Relaxed point defects in MgCu2Cs2I6 (P21/m)

Each is one defect in a periodic cell, named by the atoms that it adds and removes. Nearby atoms may have rearranged, and its site needn't be the most stable one. Unless it was free, the lattice is the bulk crystal's, which may come from another functional.

Mg in place of one I atom (Cs12Cu12I35Mg7, charge +1), relaxed in r2SCAN+rVV10:
66
Lattice="8.1567 -6.7255 -0.0557 -8.1567 -13.4511 0.0557 1.4208 6.7255 -14.7941" pbc="T T T"
Cu 0.339 -3.348 -13.971
Cu 0.407 -6.996 -13.928
Cu 0.46 0.11 -13.921
Cu 0.568 3.531 -13.895
Cu 0.975 -12.936 -13.817
Mg -4.708 -5.099 -13.759
I -1.764 -5.166 -13.685
I 6.714 -4.847 -13.728
I 2.599 1.724 -13.667
Cu 0.926 -10.577 -13.615
I 2.254 -5.137 -13.638
I 6.741 1.6 -13.549
Cs 4.859 -1.64 -12.099
I 1.172 5.299 -12.061
I 0.65 -1.674 -12.002
Cs -3.078 -8.676 -11.937
I 0.924 -8.609 -11.942
Cs 4.904 -8.132 -11.941
I -3.508 -5.017 -9.922
Cs 0.675 1.746 -9.901
I -3.386 -11.777 -9.792
Cs 0.668 -5.025 -9.761
I 4.718 -5.009 -9.848
Cs 0.627 -11.798 -9.672
I 2.743 -1.672 -8.58
I 6.834 -1.687 -8.635
I -5.374 -8.407 -8.47
I -1.317 -8.374 -8.484
I 2.735 -8.371 -8.492
I -1.353 -1.669 -8.506
Mg 4.803 -0.009 -7.455
Mg -3.35 -10.084 -7.359
Mg 4.763 -10.054 -7.414
Mg -3.386 -6.721 -7.36
Mg 4.77 -6.706 -7.394
Mg 4.768 -3.348 -7.438
I 6.825 -5.031 -6.384
I -5.384 -11.775 -6.297
I 2.756 -11.754 -6.268
I -1.357 -5.03 -6.3
I -1.328 -11.764 -6.244
I 2.758 -5.027 -6.244
Cs 0.728 -15.103 -5.092
I 4.84 -8.388 -4.978
Cs 0.738 -1.702 -5.039
I 4.834 -1.676 -5.018
I -3.356 -8.395 -4.925
Cs 0.763 -8.398 -4.881
I -7.404 -11.737 -3.105
I 0.663 -11.951 -2.781
Cs -3.367 -11.784 -2.838
I 0.641 -4.957 -2.789
Cs 4.691 -5.094 -2.674
Cs -3.424 -4.976 -2.707
I -1.335 -8.373 -1.174
I 7.018 -8.184 -1.17
I -1.273 -15.437 -1.088
I 2.752 -8.487 -1.101
Cu 0.739 -17.338 -0.861
I -5.321 -14.869 -0.89
Cu 0.789 -13.73 -0.89
Cu -7.244 -13.101 -0.936
Cu 0.731 -10.117 -0.921
Cu 0.831 -6.747 -0.878
Cu 0.928 -3.191 -0.883
I -5.451 -8.766 -0.758

Mg in place of one I atom (Cs12Cu12I35Mg7, charge +3), loosely relaxed in r2SCAN+rVV10:
66
Lattice="8.1567 -6.7255 -0.0557 -8.1567 -13.4511 0.0557 1.4208 6.7255 -14.7941" pbc="T T T"
Cu 8.965 -0.273 -13.807
Cu 0.541 0.329 -13.833
I 2.9 1.49 -13.789
Cu 0.844 3.13 -13.804
Cu 0.695 -10.074 -13.679
I 2.64 -4.856 -13.656
I 6.705 -4.75 -13.682
Cu 0.653 -3.148 -13.745
I -1.069 -11.968 -13.568
Cu 0.838 -6.798 -13.633
I -1.255 -5.088 -13.479
I -5.231 -5.1 -13.413
Cs -3.134 -9.094 -12.652
Cs 4.913 -7.767 -12.744
Cs 4.793 -1.658 -12.06
I 0.625 -1.447 -11.826
I 1.276 4.841 -11.834
I 1.111 -8.468 -11.702
Mg -3.081 -5.144 -11.475
Cs 0.489 -11.935 -9.893
Cs 1.002 -4.907 -9.789
I -2.579 -3.044 -9.775
I -3.508 -11.631 -9.713
I -2.249 -7.108 -9.73
I 4.796 -5.292 -9.669
Cs 0.67 1.724 -9.669
I 6.776 -1.702 -8.683
I 2.755 -1.692 -8.473
I -5.561 -8.431 -8.13
I 2.433 -8.293 -8.073
Mg -3.329 -13.465 -7.357
Mg 4.841 -3.332 -7.348
Mg -3.651 -10.228 -7.181
Mg 4.519 -10.031 -7.153
Mg -3.502 -6.755 -7.12
Mg 4.47 -6.554 -7.142
I -1.308 -11.599 -6.459
I -1.411 -4.972 -6.444
I 6.827 -5.168 -6.311
I 2.626 -11.811 -6.248
I -5.456 -11.912 -6.003
I 2.704 -4.821 -6.005
I -3.068 -8.425 -4.955
I 5.035 -8.367 -4.975
I 5.042 -1.627 -4.998
Cs 0.704 -15.171 -4.816
Cs 0.86 -1.677 -4.748
Cs 0.841 -8.384 -4.649
I 0.411 -11.635 -2.769
I 0.444 -5.188 -2.812
I 0.549 -18.486 -2.595
Cs -3.515 -11.773 -2.634
Cs 4.705 -5.09 -2.632
Cs -3.516 -5.006 -2.645
I 2.794 -15.026 -1.461
I 2.964 -1.759 -1.447
I 2.994 -8.449 -1.223
I -1.471 -8.322 -0.957
Cu 1.03 -3.455 -0.954
I -1.072 -1.791 -1.033
I -1.204 -15.115 -0.868
Cu 0.857 -13.353 -0.879
Cu 0.774 -9.729 -0.95
Cu 0.818 -7.05 -0.918
Cu 0.929 -16.691 -0.806
Cu -7.138 -13.615 -0.821

Mg in place of one I atom (Cs12Cu12I35Mg7, charge -1), relaxed in r2SCAN+rVV10:
66
Lattice="8.1567 -6.7255 -0.0557 -8.1567 -13.4511 0.0557 1.4208 6.7255 -14.7941" pbc="T T T"
Mg 2.432 -11.795 -14.698
Cu 0.352 -6.323 -14.08
Cu 0.355 -3.643 -13.988
Cu 0.578 3.511 -14.008
Cu 0.479 0.012 -13.905
I -1.905 -4.925 -13.827
I 6.687 -5.028 -13.732
I 2.609 -4.939 -13.661
I 2.61 1.584 -13.655
Cu 0.96 -13.562 -13.574
Cu 0.925 -10.057 -13.556
I -1.035 -11.828 -13.405
Cs 4.676 -8.334 -12.222
Cs -3.515 -8.435 -12.09
I 0.366 -8.004 -12.014
I 0.605 -1.807 -12.005
Cs 4.802 -1.68 -11.966
I 8.708 -1.95 -11.828
I -3.424 -11.781 -9.772
Cs 0.655 -11.764 -9.818
I -3.419 -5.051 -9.838
I 4.749 -5.031 -9.842
Cs 0.633 1.514 -9.842
Cs 0.655 -4.981 -9.739
I 2.72 -8.414 -8.645
I -5.437 -8.414 -8.458
I -1.38 -8.421 -8.543
I -1.391 -1.694 -8.537
I 2.716 -1.687 -8.52
I 6.807 -1.688 -8.496
Mg 4.743 -10.087 -7.482
Mg -3.392 -10.091 -7.366
Mg -3.388 -6.73 -7.402
Mg 4.76 -6.727 -7.436
Mg 4.784 -3.374 -7.389
Mg 4.765 -0.012 -7.398
I 2.754 -11.766 -6.325
I 6.816 -5.079 -6.267
I -1.366 -5.015 -6.272
I 2.743 -5.049 -6.282
I -5.416 -11.766 -6.227
I -1.343 -11.776 -6.249
Cs 0.721 -8.404 -5.127
I 4.729 -8.422 -5.058
I -3.32 -8.394 -4.972
I 4.799 -1.702 -5.009
Cs 0.762 -15.099 -4.765
Cs 0.83 -1.736 -4.806
Cs -3.363 -11.707 -2.819
I 0.845 -11.47 -2.831
I 0.815 -5.355 -2.817
I -7.289 -11.784 -2.703
Cs -3.349 -4.988 -2.741
Cs 5.038 -5.236 -2.549
I -1.224 -2.043 -1.48
I -1.293 -14.685 -1.367
I -5.129 -8.085 -1.299
I 3.137 -2.094 -1.259
I -1.325 -8.448 -1.115
Cu 0.949 -3.447 -0.961
Cu 0.889 -13.386 -0.924
I 3.138 -8.408 -0.914
Cu 0.917 -9.752 -0.799
Cu 0.921 -7.092 -0.806
Cu 1.085 -15.942 -0.196
Cu 1.147 -0.943 -0.186

Mg in place of one Cs atom (Cs11Cu12I36Mg7, charge +1), loosely relaxed in r2SCAN+rVV10:
66
Lattice="8.1567 -6.7255 -0.0557 -8.1567 -13.4511 0.0557 1.4208 6.7255 -14.7941" pbc="T T T"
Cu 0.518 -0.23 -14.286
Cu 0.505 3.36 -14.278
Cu 8.537 0.012 -14.088
Cu 0.626 -3.774 -13.97
Cu 0.359 -10.049 -13.85
Cu 0.554 -6.465 -13.848
I 6.561 1.714 -13.822
I 2.422 1.619 -13.739
I 2.47 -11.734 -13.591
I -1.599 -5.074 -13.647
I 2.829 -5.21 -13.506
I 8.555 -1.866 -12.207
I 0.593 -1.744 -12.176
Cs -3.357 -8.358 -12.008
Cs 4.652 -1.523 -12.046
I 0.595 -8.328 -11.918
Cs 4.826 -8.392 -11.806
Cs 0.679 -11.736 -9.907
I 4.871 -4.895 -9.912
I -3.33 -11.696 -9.823
I -3.375 -4.983 -9.782
Cs 0.646 -4.947 -9.778
Cs 0.713 1.711 -9.783
I 2.754 -8.282 -8.585
I 2.77 -1.54 -8.556
I -5.383 -8.321 -8.452
I -1.308 -1.597 -8.502
I 6.818 -1.503 -8.539
I -1.356 -8.316 -8.263
Mg -3.376 -10.103 -7.535
Mg 4.801 -3.272 -7.474
Mg 4.769 -9.967 -7.401
Mg 4.804 -6.63 -7.416
Mg -3.368 -13.375 -7.275
Mg -3.41 -6.543 -7.308
I 2.639 -11.634 -6.426
I 2.755 -4.907 -6.369
I 6.834 -4.917 -6.316
I -5.378 -11.621 -6.201
I -1.399 -4.917 -6.197
I -1.421 -11.605 -6.009
Cs 0.626 -15.075 -5.093
I 4.795 -8.308 -5.028
Cs 0.718 -1.642 -4.958
I 4.766 -1.625 -5.004
Cs 0.877 -8.376 -4.947
I -3.483 -7.996 -4.48
I 0.763 -5.131 -2.87
Cs 4.731 -5.021 -2.824
I 1.531 -12.107 -2.671
Cs -3.549 -11.814 -2.681
I -7.461 -11.557 -2.726
Mg -4.173 -6.541 -2.21
I -0.903 -8.893 -1.359
I -1.119 -1.568 -1.368
I -1.237 -14.961 -1.111
I -5.246 -15.047 -1.015
I 3.105 -8.458 -1.018
Cu 1.096 -6.875 -0.988
Cu 1.017 -3.335 -1.046
Cu 0.776 -16.585 -0.775
Cu -7.254 -13.379 -0.817
Cu 1.264 -10.221 -0.684
I -4.995 -8.73 -0.652
Cu 1.05 -13.869 -0.628
I -2.842 -5.261 -0.09

Mg in place of one Cu atom (Cs12Cu11I36Mg7, charge +1), relaxed in r2SCAN+rVV10:
66
Lattice="8.1567 -6.7255 -0.0557 -8.1567 -13.4511 0.0557 1.4208 6.7255 -14.7941" pbc="T T T"
Cu 0.38 -3.376 -13.966
Cu 8.643 0.105 -13.989
Cu 0.502 0.067 -13.931
Cu 0.489 3.274 -13.936
Cu 0.535 -10.262 -13.818
I 6.609 -5.071 -13.801
I -1.618 -4.993 -13.776
I 6.604 1.7 -13.769
Cu 0.325 -6.611 -13.713
I 2.619 1.677 -13.652
I -5.504 -5.083 -13.575
I 2.56 -5.012 -13.56
I 8.895 -1.676 -12.067
Cs 4.911 -1.642 -12.056
Cs -3.325 -8.443 -12.013
I 0.811 -8.417 -11.97
I 0.768 -1.704 -11.999
Cs 4.965 -8.423 -11.944
I 4.755 -5.051 -9.88
Cs 0.669 1.679 -9.857
I -3.386 -11.773 -9.796
Cs 0.671 -11.799 -9.801
I -3.378 -5.046 -9.81
Cs 0.672 -5.031 -9.727
I 6.826 -1.687 -8.607
I -5.382 -8.408 -8.527
I -1.318 -8.416 -8.525
I 2.769 -8.416 -8.548
I -1.312 -1.681 -8.493
I 2.758 -1.679 -8.549
Mg -3.362 -10.091 -7.381
Mg -3.358 -6.73 -7.381
Mg 4.792 -6.721 -7.439
Mg -3.36 -3.363 -7.377
Mg 4.789 -3.368 -7.448
Mg 4.793 -0.009 -7.441
I -5.409 -11.776 -6.253
I 2.766 -11.77 -6.284
I -1.325 -5.038 -6.259
I 2.752 -5.044 -6.291
I 6.823 -5.047 -6.328
I -1.332 -11.777 -6.248
Cs 0.735 -15.197 -5.184
I 4.814 -8.398 -5.01
Cs 0.76 -8.341 -5.049
Cs 0.766 -1.678 -4.961
I 4.836 -1.689 -5.01
I -3.344 -8.412 -4.94
I 0.755 -11.721 -2.877
Cs -3.519 -11.835 -2.827
Cs 4.68 -5.084 -2.807
I 0.723 -5.049 -2.808
Cs -3.253 -4.945 -2.801
I -7.533 -11.731 -2.749
I -1.193 -8.406 -1.198
I -1.212 -1.673 -1.151
I -5.215 -15.123 -1.069
I -1.223 -15.109 -1.062
I 2.938 -8.444 -1.07
I -5.133 -8.546 -0.97
Mg 1.008 -13.504 -0.88
Cu 0.93 -6.804 -0.858
Cu 0.91 -3.276 -0.861
Cu 0.876 -16.786 -0.828
Cu -7.253 -13.531 -0.823
Cu 0.894 -10.003 -0.816
